Relaxed surfaces of KSr2YPtZn3 (Cm)

Miller indices refer to the conventional cell with roughly a = 23.1 Å, b = 4.4 Å, c = 15.2 Å, beta = 90.5°. A slab's termination, or an adsorbate's site, needn't be the most stable one. Unless it was free, the lattice is the bulk crystal's, which may come from another functional.

A (512) slab (12 K, 12 Pt, 24 Sr, 12 Y and 36 Zn atoms), relaxed in r2SCAN+rVV10 with the first 43 atoms held:
96
Lattice="16.032 0 0 6.1525 16.536 0 0 0 29.2229" pbc="T T F"
Zn 12.367 13.52 12.109
Zn 7.408 10.124 12.196
Y 9.974 11.696 12.19
K 13.598 3.346 12.456
Zn 19.185 13.458 12.507
Sr 21.615 15.573 12.587
Sr 18.521 7.549 12.672
Zn 4.977 9.804 12.872
Pt 11.744 9.528 13.126
Pt 16.691 13.192 13.14
Y 14.293 11.29 13.183
Zn 7.416 12.823 13.344
K 1.887 2.945 13.453
Sr 9.876 15.155 13.548
Sr 6.842 7.105 13.684
Zn 9.281 9.296 13.806
Y 18.39 10.949 13.97
Pt 16.048 9.069 14.081
Zn 4.991 12.567 14.054
K 6.19 2.491 14.409
Zn 11.75 12.549 14.408
Sr 11.079 6.699 14.591
Sr 14.255 14.704 14.584
Zn 13.568 8.733 14.699
Zn 4.319 8.877 15.148
Y 6.886 10.45 15.142
Zn 9.279 12.274 15.061
K 10.51 2.099 15.408
Zn 16.096 12.212 15.458
Sr 18.527 14.327 15.539
Sr 15.433 6.302 15.624
Zn 17.92 8.558 15.824
Pt 8.655 8.282 16.078
Y 11.205 10.044 16.135
Pt 13.603 11.945 16.092
Zn 4.328 11.577 16.296
K 14.831 1.699 16.405
Sr 6.788 13.909 16.5
Sr 3.753 5.859 16.636
Zn 6.192 8.05 16.758
Y 15.301 9.702 16.922
Pt 12.96 7.822 17.033
Zn 17.935 11.32 17.005
Sr 13.108 9.513 7.924
Sr 17.343 9.141 8.801
Zn 10.621 11.476 9.284
Y 13.386 12.845 9.385
Zn 6.173 14.56 9.547
Sr 5.534 8.787 9.824
Pt 14.931 10.671 10.042
Zn 8.058 11.244 9.954
K 4.709 4.284 10.231
Zn 10.572 13.909 10.253
Pt 19.819 14.374 10.321
Y 17.356 12.454 10.409
Sr 12.86 16.363 10.728
Sr 9.918 8.39 10.752
Zn 12.437 10.511 10.877
Y 5.282 12.127 11.027
Zn 8.095 13.692 10.952
K 9.236 3.906 11.112
Pt 19.106 10.244 11.112
Zn 14.883 13.962 11.518
Sr 17.371 15.945 11.624
Sr 14.147 7.893 11.683
Zn 16.629 9.913 11.765
Zn 8.665 11.459 17.355
K 3.141 1.302 17.472
Zn 10.489 7.307 17.482
Sr 11.194 13.542 17.54
Sr 7.888 5.46 17.681
Y 3.788 9.23 18.015
Zn 6.218 11.096 18.071
Zn 17.218 7.694 18.274
Zn 13.027 10.993 18.392
K 7.507 0.859 18.483
Sr 15.478 13.039 18.51
Sr 12.342 5.057 18.607
Zn 14.764 7.452 18.861
Y 8.347 8.907 18.86
Pt 10.544 10.844 19.016
Pt 5.636 7.348 19.109
Zn 17.187 10.178 19.251
K 11.7 0.329 19.504
Sr 19.728 12.528 19.532
Zn 3.22 6.97 19.712
Y 11.957 8.511 19.707
Pt 9.795 6.653 19.78
Zn 14.773 9.846 19.956
Zn 5.712 9.688 20.237
Sr 8.147 12.165 20.477
K 6.191 16.372 20.456
Zn 7.436 6.74 20.743
Zn 19.142 9.458 20.736
Sr 12.359 11.805 21.33
K 10.71 15.938 21.521

A (100) slab (3 K, 3 Pt, 6 Sr, 3 Y and 9 Zn atoms), relaxed in r2SCAN+rVV10 with the first 8 atoms held:
24
Lattice="4.4503 0 0 0 15.2339 0 0 0 25.8267" pbc="T T F"
Sr 2.225 11.263 11.58
Sr 2.225 3.891 11.717
Y 2.225 7.581 11.762
Zn 0 9.35 12.896
K 0 15.185 12.924
Pt 0 5.849 12.952
Pt 2.225 9.284 14.196
Zn 2.225 5.852 14.27
Sr 0 3.857 8.025
Y 0 7.613 7.978
Sr 0 11.343 8.12
K 2.225 -0.001 8.997
Zn 2.225 5.968 9.023
Zn 2.225 9.196 9.034
Pt 0 9.191 10.331
Zn 0 5.992 10.384
Y 0 7.608 15.215
Sr 0 11.245 15.491
Sr 0 3.929 15.576
Zn 2.225 8.984 16.822
Zn 2.225 6.269 16.867
K 2.225 15.213 16.944
Zn 0 6.373 17.882
Zn 0 8.93 17.878

A (51-1) slab (12 K, 12 Pt, 24 Sr, 12 Y and 36 Zn atoms), relaxed in r2SCAN+rVV10 with the first 42 atoms held:
96
Lattice="15.8706 0 0 3.1443 15.7207 0 0 0 29.5712" pbc="T T F"
Sr 12.76 8.709 12.026
Zn 8.748 0.136 12.076
Zn 6.896 7.432 12.381
Sr 6.336 14.404 12.473
K 17.771 12.806 12.558
Zn 5.932 0.708 12.668
Zn 9.413 2.476 12.805
Y 9.218 9.378 12.816
Sr 12.15 4.475 13.025
Zn 11.415 11.533 13.107
Zn 6.529 3.068 13.406
Sr 5.684 10.213 13.45
K 17.165 8.522 13.602
Y 8.578 5.329 13.657
Pt 8.265 12.169 13.772
Zn 12.042 13.927 13.801
Sr 11.508 0.225 14.053
Zn 10.877 7.207 14.163
Sr 5.087 5.893 14.525
Zn 8.941 14.546 14.463
K 16.551 4.238 14.65
Pt 7.583 7.915 14.819
Pt 11.504 9.625 14.835
Y 7.942 0.838 14.905
Zn 9.996 3.036 15.213
Sr 14.008 11.609 15.162
Zn 8.144 10.332 15.518
Sr 4.44 1.583 15.609
K 3.148 15.706 15.694
Zn 7.18 3.608 15.804
Zn 10.661 5.376 15.942
Y 10.466 12.278 15.952
Sr 13.398 7.374 16.162
Zn 12.663 14.433 16.243
Zn 7.777 5.968 16.542
Sr 6.932 13.113 16.586
K 2.542 11.422 16.739
Y 9.826 8.229 16.794
Zn 10.146 1.106 16.937
Pt 9.513 15.069 16.908
Sr 12.756 3.125 17.19
Zn 12.125 10.107 17.299
K 16.535 13.962 7.843
Zn 8.209 1.548 7.978
Sr 12.198 10.297 7.956
Pt 9.056 3.801 8.774
Y 8.527 10.462 8.751
Sr 11.517 5.794 8.934
Zn 10.43 12.934 8.924
K 16.452 9.788 9.336
Sr 5.033 11.438 9.518
Zn 7.938 13.4 9.511
Zn 11.113 15.319 9.606
Sr 10.829 1.555 9.878
Y 8.037 6.433 9.861
Zn 10.293 8.559 9.912
Zn 5.474 0.127 10.213
K 15.832 5.503 10.253
Sr 4.447 7.248 10.372
Pt 6.903 9.19 10.547
Y 7.335 2.611 10.599
Zn 10.732 10.997 10.67
Sr 13.367 13.086 10.876
Zn 9.744 4.303 11.118
K 15.238 1.176 11.164
Zn 7.701 11.57 11.336
Sr 3.876 3.042 11.452
Pt 6.283 5.045 11.705
Pt 10.271 6.739 11.689
Y 9.859 13.619 11.82
Zn 7.04 1.726 17.585
Sr 6.389 8.764 17.704
K 1.967 7.124 17.941
Pt 12.846 12.497 17.917
Y 9.201 3.762 17.961
Pt 8.879 10.806 17.995
Sr 15.195 14.521 18.316
Zn 11.226 6.045 18.398
Zn 9.197 13.261 18.607
Sr 5.81 4.471 18.87
Y 11.626 15.001 18.909
K 1.195 2.839 19.078
Zn 8.678 6.513 19.059
Zn 11.801 8.378 19.192
Sr 14.648 10.321 19.185
Zn 10.417 1.581 19.547
Zn 9.281 8.895 19.69
Sr 5.096 0.339 19.773
Y 11.125 11.404 19.813
Pt 7.878 2.121 19.928
Zn 11.19 4.064 19.974
K 3.796 14.018 20.095
Zn 8.612 4.427 20.667
Sr 7.661 11.659 20.772
Pt 10.015 13.807 20.894
Zn 7.87 0.308 21.663

A (20-1) slab (6 K, 6 Pt, 12 Sr, 6 Y and 18 Zn atoms), relaxed in r2SCAN+rVV10 with the first 24 atoms held:
48
Lattice="4.4503 0 0 2.2251 19.0929 0 0 0 33.7723" pbc="T T F"
Zn 2.225 19.06 12.873
Sr 2.225 2.287 12.981
K 2.225 6.944 13.365
Y 2.225 16.207 13.734
Pt 4.45 18.222 13.869
Zn 4.45 14.079 14.023
Sr 4.45 10.829 14.695
Zn 2.225 13.373 15.024
Zn 4.45 16.489 15.818
Sr 2.225 18.998 16.073
K 4.45 4.598 16.424
Zn 2.225 15.721 16.782
Zn 2.225 11.685 16.99
Y 4.45 13.711 17.043
Sr 2.225 8.466 17.844
Zn 4.45 10.91 18.017
Zn 2.225 14.262 18.94
Sr 4.45 16.659 19.194
K 2.225 2.258 19.49
Pt 4.45 9.279 20.011
Pt 4.45 13.533 19.989
Y 2.225 11.378 20.111
Sr 4.45 6.164 20.852
Zn 2.225 8.485 21.064
Y 4.45 1.433 7.895
Zn 4.45 18.621 7.912
Sr 4.451 15.365 8.68
Zn 2.225 17.8 8.824
Zn 2.225 2.153 9.672
K 4.45 9.358 10.061
Sr 4.45 4.452 10.164
Pt 4.45 1.361 10.704
Pt 2.225 16.154 10.782
Y 4.45 18.296 10.945
Sr 2.225 13.107 11.679
Zn 4.451 15.404 11.862
Zn 4.45 12.203 22.116
Sr 2.225 14.463 22.202
K 4.45 0.026 22.652
Y 4.451 9.38 22.838
Pt 2.225 11.329 23.148
Zn 2.225 7.214 23.368
Zn 4.45 6.297 24.027
Sr 2.225 4.043 24.069
Zn 2.226 9.371 24.91
Sr 4.449 11.939 25.316
Zn 4.451 8.308 25.497
K 4.451 16.444 25.775

A (201) slab (6 K, 6 Pt, 12 Sr, 6 Y and 18 Zn atoms), relaxed in r2SCAN+rVV10 with the first 32 atoms held:
48
Lattice="4.4503 0 0 -2.2251 19.1335 0 0 0 36.3612" pbc="T T F"
Zn 0 16.93 12.722
Sr 2.225 14.489 12.924
K 2.225 9.802 13.283
Zn 0 2.812 13.698
Zn 2.225 17.709 13.746
Y 2.225 0.717 13.861
Sr 0 5.876 14.623
Pt 2.225 3.544 14.775
Pt 0 0.054 15.855
Sr 0 16.881 16.051
K 0 12.157 16.306
Y 0 2.869 16.678
Zn 2.225 0.852 16.904
Zn 2.225 4.952 16.97
Sr 2.225 8.248 17.719
Zn 0 5.672 17.97
Zn 2.225 2.572 18.804
Sr 0 0.021 19.082
K 2.225 14.468 19.391
Zn 0 3.344 19.755
Y 2.225 5.38 19.976
Zn 0 7.354 19.959
Sr 0 10.528 20.685
Pt 2.225 8.167 20.944
Zn 0 4.78 21.912
Sr 2.225 2.34 22.115
K 0 16.787 22.473
Zn 2.225 5.56 22.936
Zn 2.225 9.797 22.889
Y 0 7.702 23.052
Sr 2.225 12.86 23.814
Pt 0 10.528 23.965
Zn 2.225 17.05 8.067
Sr 0 1.289 8.452
Zn 0 17.773 8.843
Zn 2.225 15.005 9.673
Zn 0 15.609 10.511
Zn 2.225 0.594 10.664
Y 2.225 17.748 10.855
Sr 2.225 3.657 11.522
Pt 0 1.368 11.624
Pt 2.225 7.043 25.072
Sr 0 4.674 25.234
K 0 0.067 25.572
Y 2.225 9.76 25.747
Zn 0 7.796 26.162
Sr 2.225 6.799 28.174
K 2.225 2.549 28.807

A (51-1) slab (12 K, 12 Pt, 24 Sr, 12 Y and 36 Zn atoms), relaxed in r2SCAN+rVV10 with the first 36 atoms held:
96
Lattice="15.8706 0 0 3.1443 15.7207 0 0 0 28.09" pbc="T T F"
K 3.148 15.706 11.776
Zn 7.18 3.608 11.886
Zn 10.661 5.376 12.024
Y 10.466 12.278 12.034
Sr 13.398 7.374 12.244
Zn 12.663 14.433 12.325
Zn 7.777 5.968 12.624
Sr 6.932 13.113 12.668
K 2.542 11.422 12.82
Y 9.826 8.229 12.875
Zn 10.146 1.106 13.019
Pt 9.513 15.069 12.99
Sr 12.756 3.125 13.271
Zn 12.125 10.107 13.381
Zn 7.044 1.725 13.681
Sr 6.334 8.793 13.743
K 1.928 7.138 13.869
Pt 8.831 10.815 14.037
Y 9.19 3.738 14.123
Pt 12.752 12.525 14.053
Zn 11.244 5.935 14.431
Sr 15.255 14.509 14.38
Zn 9.392 13.232 14.736
Sr 5.688 4.483 14.828
K 1.252 2.885 14.913
Zn 8.428 6.508 15.023
Zn 11.909 8.276 15.16
Y 11.714 15.178 15.17
Sr 14.646 10.274 15.38
Zn 10.766 1.612 15.461
Sr 5.035 0.292 15.805
Zn 9.025 8.867 15.76
Y 11.074 11.129 16.012
K 3.79 14.322 15.957
Pt 7.617 2.248 16.127
Zn 11.394 4.006 16.156
Pt 9.969 7.052 8.038
Y 9.862 13.333 8.03
Sr 12.719 8.698 8.12
Zn 8.464 0.173 8.28
Zn 7.43 7.529 8.268
K 17.503 12.83 8.392
Zn 5.989 0.548 8.716
Sr 6.334 14.362 8.682
Zn 9.198 2.527 8.93
Sr 11.921 4.52 8.89
Y 9.377 9.601 9.184
Zn 11.733 11.53 9.211
Zn 6.69 2.971 9.423
K 17.098 8.425 9.541
Sr 5.706 10.197 9.512
Pt 8.128 12.154 9.832
Y 8.626 5.36 9.867
Zn 12.068 13.905 9.862
Sr 11.453 0.269 10.079
K 16.397 4.031 10.207
Zn 10.942 7.222 10.307
Sr 5.152 5.961 10.62
Zn 8.942 14.493 10.569
Pt 7.555 7.954 10.837
Pt 11.633 9.64 10.916
Y 7.959 0.788 11.092
Zn 10.031 3.042 11.288
Sr 14.132 11.656 11.339
Sr 4.448 1.59 11.657
Zn 8.041 10.368 11.67
Sr 14.026 6.042 16.52
Zn 13.435 13 16.472
Zn 8.161 4.66 16.78
Sr 7.595 11.652 16.915
Y 10.41 6.61 17.139
K 3.069 9.887 17.07
Pt 10.059 13.701 17.198
Pt 14.073 15.42 17.21
Sr 13.292 1.741 17.555
Zn 12.467 8.875 17.603
Zn 7.369 0.432 17.855
Y 9.694 2.346 18.086
Sr 7.077 7.426 18.177
Zn 9.902 9.351 18.247
Zn 13.088 11.238 18.33
K 2.472 5.733 18.394
Sr 15.912 13.257 18.504
Zn 11.679 4.525 18.802
Zn 10.427 11.7 18.873
Y 12.298 14.057 18.947
Pt 9.07 5.095 19.061
Sr 6.451 3.213 19.153
Zn 12.529 6.893 19.222
K 1.897 1.215 19.358
Sr 14.862 9.087 19.663
Zn 11.073 0.411 19.781
Zn 10.03 7.301 19.902
Sr 8.872 14.534 19.967
Pt 8.466 0.764 20.074
K 4.611 12.215 20.373

A (51-2) slab (12 K, 12 Pt, 24 Sr, 12 Y and 36 Zn atoms), relaxed in r2SCAN+rVV10 with the first 48 atoms held:
96
Lattice="16.032 0 0 -6.201 16.5179 0 0 0 29.8216" pbc="T T F"
Zn 0.015 5.575 12.148
Y -2.379 7.337 12.258
Zn 11.095 8.95 12.26
Pt 6.783 5.612 12.504
K 1.22 15.728 12.503
Sr 9.256 3.542 12.605
Sr 6.173 11.57 12.72
Zn 8.67 9.278 12.939
Zn 4.303 5.82 13.176
Y 1.94 7.763 13.243
Zn -0.604 9.518 13.199
Zn 11.086 6.241 13.386
K 5.542 16.161 13.487
Sr 13.609 3.956 13.63
Sr 10.466 11.965 13.69
Zn -3.074 9.793 13.853
Y 6.036 8.086 14.037
Zn 8.655 6.502 14.087
Zn 3.743 10.034 14.175
K 0.014 0.009 14.48
Pt -0.61 6.49 14.463
Sr 1.814 4.32 14.554
Sr -1.187 12.39 14.738
Pt 1.249 10.3 14.809
Zn 12.959 6.814 15.104
Y 10.564 8.576 15.213
Zn 8.007 10.189 15.215
K 4.333 0.449 15.458
Pt 3.695 6.851 15.459
Sr 6.168 4.781 15.56
Sr 3.085 12.809 15.675
Zn 5.581 10.516 15.894
Zn 1.215 7.058 16.131
Y -1.149 9.001 16.198
Zn -3.692 10.757 16.155
Zn 7.998 7.48 16.341
K 8.654 0.882 16.442
Sr 10.52 5.194 16.585
Sr 7.378 13.204 16.645
Zn 9.869 11.032 16.808
Zn 5.567 7.74 17.043
Y 2.948 9.325 16.992
Zn 0.655 11.272 17.13
K 12.957 1.248 17.435
Pt 12.334 7.729 17.418
Sr -1.274 5.559 17.51
Sr -4.275 13.629 17.693
Pt -1.839 11.539 17.764
Sr 0.521 9.533 7.945
Zn 9.801 7.38 8.373
Sr 5.032 9.997 8.899
Pt 7.438 7.94 9.094
Zn -1.769 7.552 9.308
Y 1.026 6.168 9.449
Sr 9.304 10.254 9.773
Zn 11.773 7.819 9.939
Zn 2.526 8.498 10.166
K 8.427 14.755 10.235
Zn -1.774 5.15 10.333
Y 5.034 6.68 10.459
Sr -2.523 10.652 10.718
Sr 0.733 2.733 10.846
Zn 0.037 8.573 10.91
Zn 11.724 5.417 11.023
Y 8.961 6.834 11.155
K -3.096 15.117 11.23
Zn 6.817 8.932 11.295
Pt 2.551 5.159 11.471
Sr 4.974 3.149 11.633
Pt 4.323 9.126 11.836
Sr 1.845 11.231 11.824
Zn 9.869 8.049 18.052
Y 7.443 9.806 18.088
Zn 4.811 11.396 18.228
Pt 0.611 8.133 18.446
K 1.246 1.724 18.494
Sr 3.092 6.086 18.547
Sr -0.068 14.008 18.569
Y 11.977 10.159 19.012
Zn 2.412 11.636 19.002
Zn -1.864 8.098 19.075
Zn 9.339 11.718 19.311
Zn 4.858 8.977 19.371
K 5.44 2.231 19.518
Sr 7.406 6.588 19.639
Zn 6.758 12.051 19.705
Y -0.402 10.507 19.875
Zn 2.41 9.192 19.968
Pt 9.317 9.248 20.202
K 9.771 2.597 20.494
Sr 11.606 6.847 20.49
Zn 6.91 9.635 20.883
Pt -2.562 9.177 21.208
Sr 0.009 7.298 21.425
K 14.27 3.2 21.527
Zn 11.094 9.837 21.875
